Relaxed structures: P6/mmm TaB2(0001) on P63/mmc Ti2AlC(0001)

1 cell of TaB2(0001) on 1 of Ti2AlC(0001), with [2-1-10] along [11-20]; the film is strained by −1.0% and −1.0% in the plane and +1.0% along its normal. The learned potential PET-MAD placed the film on the substrate, for up to three pairs of terminations. DFT then relaxed up to 6 Å on each side of the interface, with the rest of the substrate held and the rest of the film rigid, and the same atoms of each slab alone.

The interface (2 Al, 8 B, 2 C, 4 Ta and 4 Ti atoms), relaxed in r2SCAN+rVV10:
20
Lattice="3.052 0 0 -1.526 2.6431 0 0 0 38.4" pbc="T T F"
Al 0.006 1.76 6.931
Ti 1.527 0.881 9.164
C -1.525 2.642 10.327
Ti 0.001 1.762 11.473
Al 1.526 0.881 13.722
Ti -0.001 1.764 15.992
C -0.001 0.002 17.062
Ti 1.522 0.884 18.348
B 3.049 0.003 19.945
B 0.001 1.763 19.924
Ta 1.528 0.881 21.631
B -0.001 0.002 23.275
B -0.001 1.764 23.28
Ta 1.527 0.882 24.945
B 0.001 0.001 26.616
B 0.001 1.763 26.616
Ta 1.527 0.881 28.294
B -0.001 1.764 29.953
B 1.525 2.643 29.953
Ta 1.525 0.882 31.512

The strained slab of P6/mmm TaB2(0001) alone (8 B and 4 Ta atoms), relaxed in r2SCAN+rVV10:
12
Lattice="3.052 0 0 -1.526 2.6431 0 0 0 25.6" pbc="T T F"
B 0.005 1.762 7.044
B -1.52 2.643 7.044
Ta 1.531 0.881 8.711
B 0.003 1.763 10.332
B -1.518 2.642 10.332
Ta 1.532 0.881 11.993
B 0.005 0 13.664
B 0.005 1.762 13.664
Ta 1.532 0.88 15.342
B 0.004 1.763 17.001
B -1.522 2.642 17.001
Ta 1.529 0.881 18.56
